Relaxed structures from a DFT study of P on Sb's site at the intrinsic stacking fault on (111) in AlSb (F-43m)

They can include metastable forms, forms that only their symmetry keeps from distorting, and reference structures, such as a clean host or a free molecule. Many lattices were held, and may come from another functional. Learned potentials proposed many of the starting structures, and made any amorphous part.

A periodic cell with the fault and a point defect at one site (96 Al, 1 P and 95 Sb atoms), relaxed in r2SCAN:
192
Lattice="13.1117 -7.5701 0 0 15.1401 0 0 0 28.5801" pbc="T T T"
Sb 0.034 0.02 2.595
Sb 4.339 0.019 2.596
Sb 2.186 3.747 2.596
Sb 6.55 -3.783 2.651
Sb 10.929 -3.786 2.652
Sb 8.736 0.005 2.651
Sb 6.553 3.784 2.652
Sb 10.933 3.788 2.651
Sb -0.001 7.565 2.651
Sb 4.372 7.564 2.651
Sb 8.746 7.574 2.651
Sb 2.186 11.359 2.652
Al 8.742 -5.041 3.542
Al 2.186 -1.253 3.541
Al 10.922 -1.263 3.542
Al 6.531 -1.247 3.507
Al 0.007 2.52 3.541
Al 4.364 2.52 3.542
Al 8.742 2.529 3.542
Al 2.185 6.28 3.506
Al 6.561 6.307 3.542
Al 10.952 6.324 3.506
Al 0.005 10.091 3.542
Al 4.367 10.091 3.542
Sb 8.739 -5.044 6.219
Sb 2.186 -1.26 6.218
Sb 6.543 -1.254 6.194
Sb 10.924 -1.26 6.219
Sb 0.001 2.523 6.218
Sb 4.37 2.523 6.218
Sb 8.743 2.526 6.219
Sb 2.186 6.294 6.193
Sb 6.559 6.309 6.219
Sb 10.94 6.316 6.193
Sb 0.001 10.091 6.219
Sb 4.37 10.091 6.219
Al 10.928 -6.307 7.108
Al 4.37 -2.523 7.108
Al 8.731 -2.517 7.1
Al 2.186 1.262 7.114
Al 6.556 1.262 7.108
Al 10.927 1.262 7.114
Al 0 5.047 7.108
Al 4.371 5.047 7.108
Al 8.753 5.054 7.1
Al 2.186 8.819 7.1
Al 6.556 8.832 7.114
Al 0.001 12.618 7.108
Sb 10.926 -6.309 9.786
Sb 4.372 -2.523 9.786
Sb 8.737 -2.52 9.781
Sb 2.185 1.262 9.79
Sb 6.557 1.261 9.786
Sb 10.927 1.262 9.792
Sb 0.001 5.048 9.786
Sb 4.37 5.048 9.786
Sb 8.746 5.05 9.781
Sb 2.185 8.827 9.781
Sb 6.556 8.832 9.792
Sb -0.001 12.617 9.786
Al 6.556 -3.784 10.691
Al 10.924 -3.783 10.681
Al 0 0 10.689
Al 4.371 0 10.689
Al 8.741 0 10.69
Al 2.186 3.786 10.689
Al 6.559 3.787 10.682
Al 10.927 3.787 10.69
Al 0.001 7.57 10.691
Al 4.37 7.57 10.69
Al 8.742 7.57 10.69
Al 2.186 11.353 10.681
Sb 6.557 -3.784 13.381
Sb 10.926 -3.785 13.373
Sb -0.001 0 13.378
Sb 4.371 0 13.378
Sb 8.74 -0.002 13.381
Sb 2.185 3.786 13.378
Sb 6.556 3.785 13.374
Sb 10.925 3.787 13.38
Sb 0.002 7.571 13.381
Sb 4.369 7.571 13.381
Sb 8.742 7.568 13.381
Sb 2.185 11.355 13.373
Al 10.926 -6.307 14.282
Al 4.369 -2.524 14.282
Al 8.744 -2.525 14.287
Al 2.185 1.262 14.279
Al 6.555 1.263 14.282
Al 10.926 1.262 14.281
Al -0.001 5.046 14.282
Al 4.371 5.046 14.282
Al 8.738 5.045 14.287
Al 2.185 8.836 14.287
Al 6.556 8.832 14.281
Al 0.001 12.616 14.282
Sb 10.927 -6.309 16.972
Sb 4.371 -2.522 16.972
Sb 8.749 -2.527 16.978
Sb 2.186 1.262 16.968
Sb 6.555 1.262 16.972
Sb 10.927 1.262 16.969
Sb 0.001 5.047 16.972
Sb 4.37 5.047 16.972
Sb 8.734 5.043 16.978
Sb 2.186 8.841 16.978
Sb 6.556 8.832 16.969
Sb 0 12.618 16.972
Al 6.558 -3.785 17.866
Al 10.936 -3.79 17.882
Al 0.002 0.001 17.868
Al 4.369 0.002 17.869
Al 8.742 -0.001 17.866
Al 2.186 3.783 17.869
Al 6.548 3.781 17.882
Al 10.925 3.786 17.866
Al 0.001 7.572 17.866
Al 4.37 7.572 17.866
Al 8.741 7.569 17.866
Al 2.186 11.366 17.882
Sb 6.559 -3.785 20.542
Sb 0.001 0.001 20.547
Sb 4.37 0.001 20.547
Sb 8.743 -0.002 20.542
Sb 2.185 3.784 20.547
Sb 10.924 3.785 20.542
Sb 0.001 7.573 20.542
Sb 4.369 7.573 20.542
Sb 8.74 7.568 20.542
Sb 10.944 -3.794 20.565
Sb 6.538 3.775 20.565
Sb 2.185 11.376 20.565
Al 8.744 -5.048 21.436
Al 6.557 -1.262 21.436
Al 10.929 -1.262 21.436
Al 8.739 2.522 21.436
Al 2.185 6.309 21.435
Al 6.553 6.307 21.436
Al 10.926 6.308 21.436
Al 0 10.097 21.436
Al 4.371 10.097 21.436
Al 2.185 -1.235 21.471
Al 0.022 2.511 21.47
Al 4.348 2.511 21.471
Sb 8.742 -5.047 24.112
Sb 6.552 -1.259 24.111
Sb 10.927 -1.261 24.111
Sb 8.74 2.523 24.112
Sb 2.185 6.304 24.111
Sb 6.554 6.308 24.112
Sb 10.931 6.311 24.111
Sb 0 10.095 24.112
Sb 4.371 10.094 24.112
Sb 2.185 -1.219 24.163
Sb 0.036 2.503 24.162
Sb 4.334 2.502 24.163
Al 10.932 -6.302 25.002
Al 8.738 -2.521 24.996
Al 13.109 -2.53 25.002
Al 6.551 1.267 25.002
Al 10.926 1.262 25.004
Al 4.372 5.04 25.002
Al 8.745 5.049 24.996
Al 2.185 8.828 24.996
Al 6.556 8.832 25.004
Al 0.007 12.619 25.002
Al 4.364 12.618 25.002
Al 2.185 1.262 25.224
Sb 10.993 -6.309 27.673
Sb 4.34 -2.466 27.673
Sb 8.736 -2.52 27.672
P 2.187 1.263 27.669
Sb 6.49 1.261 27.674
Sb 10.926 1.263 27.679
Sb 0.033 4.991 27.673
Sb 4.336 4.99 27.674
Sb 8.747 5.05 27.672
Sb 2.185 8.826 27.672
Sb 6.556 8.831 27.679
Sb 0.032 12.675 27.674
Al 0.188 0.108 28.483
Al 4.185 0.107 28.485
Al 2.185 3.57 28.484
Al 6.531 -3.76 28.557
Al 10.927 -3.785 28.554
Al 8.707 0.01 28.557
Al 6.555 3.785 28.554
Al 10.953 3.811 28.557
Al 0.009 7.536 28.557
Al 4.361 7.535 28.557
Al 8.777 7.58 28.557
Al 2.186 11.356 28.554
